Relaxed structures: MnIrPt6

Biaxial strain was applied to MnIrPt6 in the (001) plane. Positive strain is tensile. The atoms and the rest of the lattice relaxed, so that the only stress is the imposed one.

MnIrPt6 (I4/mmm), spin-polarized, relaxed in r2SCAN:
{"group": "I4/mmm", "cell": {"a": 5.541, "c": 7.818}, "sites": [["Ir", "2b", 0, 0, 0.5], ["Mn", "2a", 0, 0, 0], ["Pt", "4c", 0, 0.5, 0], ["Pt", "8f", 0.25, 0.25, 0.25]]}

MnIrPt6 (I4/mmm), -1.2% biaxial strain in the (001) plane, spin-polarized, relaxed in r2SCAN:
{"group": "I4/mmm", "cell": {"a": 5.474, "c": 7.929}, "sites": [["Ir", "2b", 0, 0, 0.5], ["Mn", "2a", 0, 0, 0], ["Pt", "4c", 0, 0.5, 0], ["Pt", "8f", 0.25, 0.25, 0.25]]}

MnIrPt6 (I4/mmm), -1.2% biaxial strain in the (001) plane, spin-polarized, relaxed in PBEsol:
{"group": "I4/mmm", "cell": {"a": 5.439, "c": 7.867}, "sites": [["Ir", "2b", 0, 0, 0.5], ["Mn", "2a", 0, 0, 0], ["Pt", "4c", 0, 0.5, 0], ["Pt", "8f", 0.25, 0.25, 0.25]]}

MnIrPt6 (I4/mmm), +1.2% biaxial strain in the (001) plane, spin-polarized, relaxed in r2SCAN:
{"group": "I4/mmm", "cell": {"a": 5.607, "c": 7.708}, "sites": [["Ir", "2b", 0, 0, 0.5], ["Mn", "2a", 0, 0, 0], ["Pt", "4c", 0, 0.5, 0], ["Pt", "8f", 0.25, 0.25, 0.25]]}

MnIrPt6 (I4/mmm), +1.2% biaxial strain in the (001) plane, spin-polarized, relaxed in PBEsol:
{"group": "I4/mmm", "cell": {"a": 5.571, "c": 7.649}, "sites": [["Ir", "2b", 0, 0, 0.5], ["Mn", "2a", 0, 0, 0], ["Pt", "4c", 0, 0.5, 0], ["Pt", "8f", 0.25, 0.25, 0.25]]}

MnIrPt6 (I4/mmm), +2.4% biaxial strain in the (001) plane, spin-polarized, relaxed in r2SCAN:
{"group": "I4/mmm", "cell": {"a": 5.673, "c": 7.596}, "sites": [["Ir", "2b", 0, 0, 0.5], ["Mn", "2a", 0, 0, 0], ["Pt", "4c", 0, 0.5, 0], ["Pt", "8f", 0.25, 0.25, 0.25]]}

MnIrPt6 (I4/mmm), +2.4% biaxial strain in the (001) plane, spin-polarized, relaxed in PBEsol:
{"group": "I4/mmm", "cell": {"a": 5.637, "c": 7.54}, "sites": [["Ir", "2b", 0, 0, 0.5], ["Mn", "2a", 0, 0, 0], ["Pt", "4c", 0, 0.5, 0], ["Pt", "8f", 0.25, 0.25, 0.25]]}

MnIrPt6 (I4/mmm), +2.4% biaxial strain in the (001) plane, other dimensions held, spin-polarized, relaxed in r2SCAN:
{"group": "I4/mmm", "cell": {"a": 5.673, "c": 7.819}, "sites": [["Ir", "2b", 0, 0, 0.5], ["Mn", "2a", 0, 0, 0], ["Pt", "4c", 0, 0.5, 0], ["Pt", "8f", 0.25, 0.25, 0.25]]}

MnIrPt6 (I4/mmm), +2.4% biaxial strain in the (001) plane, other dimensions held, spin-polarized, relaxed in PBEsol:
{"group": "I4/mmm", "cell": {"a": 5.637, "c": 7.758}, "sites": [["Ir", "2b", 0, 0, 0.5], ["Mn", "2a", 0, 0, 0], ["Pt", "4c", 0, 0.5, 0], ["Pt", "8f", 0.25, 0.25, 0.25]]}
